Relaxed structures: I41/amd WB(001) on Fm-3m Au(110)

6 cells of WB(001) on 5 of Au(110), with [2-10] along [1-11]; the film is strained by +4.1% and −1.9% in the plane and −0.6% along its normal. The learned potential PET-MAD placed the film on the substrate, for up to three pairs of terminations. DFT then relaxed up to 6 Å on each side of the interface, with the rest of the substrate held and the rest of the film rigid, and the same atoms of each slab alone.

The interface (40 Au, 36 B and 36 W atoms), relaxed in r2SCAN+rVV10:
112
Lattice="-5.8147 4.1116 0 -2.9074 -8.2232 0 0 0 38.4" pbc="T T F"
Au -4.355 -6.171 7.602
Au -7.262 -2.059 7.602
Au -4.355 -2.059 7.602
Au -1.447 -2.059 7.602
Au -4.355 2.052 7.602
Au -5.81 -4.115 8.861
Au -2.903 -4.115 8.861
Au -5.81 -0.004 8.861
Au -2.903 -0.004 8.861
Au -5.81 4.108 8.861
Au -4.357 -6.169 10.445
Au -7.264 -2.057 10.445
Au -4.357 -2.057 10.445
Au -1.45 -2.057 10.445
Au -4.357 2.054 10.445
Au -8.72 -4.111 11.859
Au -5.813 -4.111 11.859
Au -2.906 -4.111 11.859
Au -5.813 0.001 11.859
Au -2.906 0.001 11.859
Au -4.351 -6.135 13.314
Au -7.273 -2.079 13.304
Au -4.392 -2.07 13.317
Au -1.436 -2.055 13.341
Au -4.312 2.075 13.346
Au -5.781 0.037 14.743
Au -2.846 -0.015 14.741
Au -2.945 -4.057 14.751
Au -5.77 4.038 14.782
Au -5.806 -4.097 14.944
Au -7.33 -1.934 16.104
Au -4.351 -6.265 16.162
Au -4.213 -1.926 16.214
Au -4.249 1.993 16.301
Au -1.425 -2.144 16.35
Au -3.097 -4.281 17.632
Au -5.718 -0.036 17.638
Au -5.67 3.968 17.615
Au -5.859 -3.398 17.831
Au -2.697 0.061 17.802
B -7.586 -4.009 19.538
B -3.24 -5.38 19.575
B -4.694 -2.645 19.604
B -1.825 -1.267 19.608
B -3.263 1.471 19.595
B -6.196 0.126 19.694
W -3.975 -7.423 20.089
W -5.409 -4.751 20.142
W -2.532 -3.287 20.132
W -6.899 -1.931 20.105
W -4.035 -0.594 20.119
W -5.45 2.168 20.062
W -3.256 -5.375 21.901
W -7.629 -4.007 21.868
W -4.722 -2.642 21.913
W -1.811 -1.248 21.916
W -6.162 0.103 21.93
W -3.258 1.46 21.912
B -5.44 2.161 22.548
B -3.984 -7.427 22.562
B -5.444 -4.704 22.574
B -2.53 -3.31 22.577
B -6.9 -1.95 22.566
B -3.99 -0.59 22.573
B -4.713 -6.064 23.631
B -1.808 -4.686 23.636
B -6.177 -3.329 23.62
B -3.26 -1.95 23.636
B -0.346 -0.577 23.613
B -4.713 0.788 23.634
W -2.53 -6.752 24.312
W -6.905 -5.377 24.309
W -3.988 -4.008 24.315
W -1.075 -2.626 24.318
W -5.444 -1.274 24.319
W -2.527 0.107 24.319
W -4.715 -6.063 26.074
W -1.808 -4.692 26.074
W -6.169 -3.322 26.074
W -3.262 -1.951 26.074
W -0.354 -0.581 26.074
W -4.715 0.79 26.074
B -2.535 -6.748 26.755
B -6.896 -5.378 26.755
B -3.989 -4.007 26.755
B -1.081 -2.637 26.755
B -5.442 -1.266 26.755
B -2.535 0.105 26.755
B -3.989 -7.434 27.842
B -5.443 -4.692 27.842
B -2.535 -3.322 27.842
B -6.896 -1.951 27.842
B -3.989 -0.581 27.842
B -5.443 2.16 27.842
W -3.26 -5.379 28.471
W -7.621 -4.008 28.471
W -4.713 -2.638 28.471
W -1.806 -1.267 28.471
W -6.167 0.103 28.471
W -3.26 1.474 28.471
W -3.988 -7.433 30.279
W -5.441 -4.692 30.279
W -2.534 -3.322 30.279
W -6.895 -1.951 30.279
W -3.988 -0.581 30.279
W -5.441 2.16 30.279
B -3.262 -5.377 30.765
B -7.623 -4.007 30.765
B -4.715 -2.636 30.765
B -1.808 -1.266 30.765
B -6.169 0.105 30.765
B -3.262 1.475 30.765

The strained slab of I41/amd WB(001) alone (36 B and 36 W atoms), relaxed in r2SCAN+rVV10:
72
Lattice="-5.8147 4.1116 0 -2.9074 -8.2232 0 0 0 25.6" pbc="T T F"
B -3.25 -5.373 7.256
B -7.611 -4.002 7.256
B -4.703 -2.632 7.256
B -1.796 -1.261 7.256
B -6.157 0.109 7.256
B -3.25 1.48 7.256
W -3.977 -7.429 7.695
W -5.43 -4.687 7.695
W -2.523 -3.317 7.695
W -6.884 -1.946 7.695
W -3.977 -0.576 7.695
W -5.43 2.165 7.695
W -3.25 -5.373 9.519
W -7.611 -4.002 9.519
W -4.703 -2.632 9.519
W -1.796 -1.261 9.519
W -6.157 0.109 9.519
W -3.25 1.48 9.519
B -3.977 -7.429 10.162
B -5.43 -4.688 10.162
B -2.523 -3.317 10.162
B -6.884 -1.946 10.162
B -3.977 -0.576 10.162
B -5.43 2.165 10.162
B -4.703 -6.058 11.239
B -1.796 -4.688 11.239
B -6.157 -3.317 11.239
B -3.25 -1.946 11.239
B -0.342 -0.576 11.239
B -4.703 0.795 11.239
W -2.523 -6.743 11.916
W -6.884 -5.373 11.916
W -3.977 -4.002 11.916
W -1.069 -2.632 11.916
W -5.43 -1.261 11.916
W -2.523 0.109 11.916
W -4.703 -6.058 13.678
W -1.796 -4.688 13.678
W -6.157 -3.317 13.678
W -3.25 -1.947 13.678
W -0.342 -0.576 13.678
W -4.704 0.795 13.678
B -2.523 -6.743 14.36
B -6.884 -5.373 14.36
B -3.977 -4.002 14.36
B -1.07 -2.632 14.36
B -5.431 -1.261 14.36
B -2.523 0.109 14.36
B -3.977 -7.429 15.447
B -5.431 -4.688 15.447
B -2.524 -3.317 15.447
B -6.885 -1.947 15.447
B -3.977 -0.576 15.447
B -5.431 2.165 15.447
W -3.248 -5.374 16.076
W -7.609 -4.004 16.076
W -4.701 -2.633 16.076
W -1.794 -1.262 16.076
W -6.155 0.108 16.076
W -3.248 1.479 16.076
W -3.976 -7.429 17.883
W -5.43 -4.688 17.883
W -2.522 -3.317 17.883
W -6.883 -1.946 17.883
W -3.976 -0.576 17.883
W -5.43 2.165 17.883
B -3.25 -5.373 18.369
B -7.611 -4.002 18.369
B -4.704 -2.632 18.369
B -1.796 -1.261 18.369
B -6.157 0.11 18.369
B -3.25 1.48 18.369
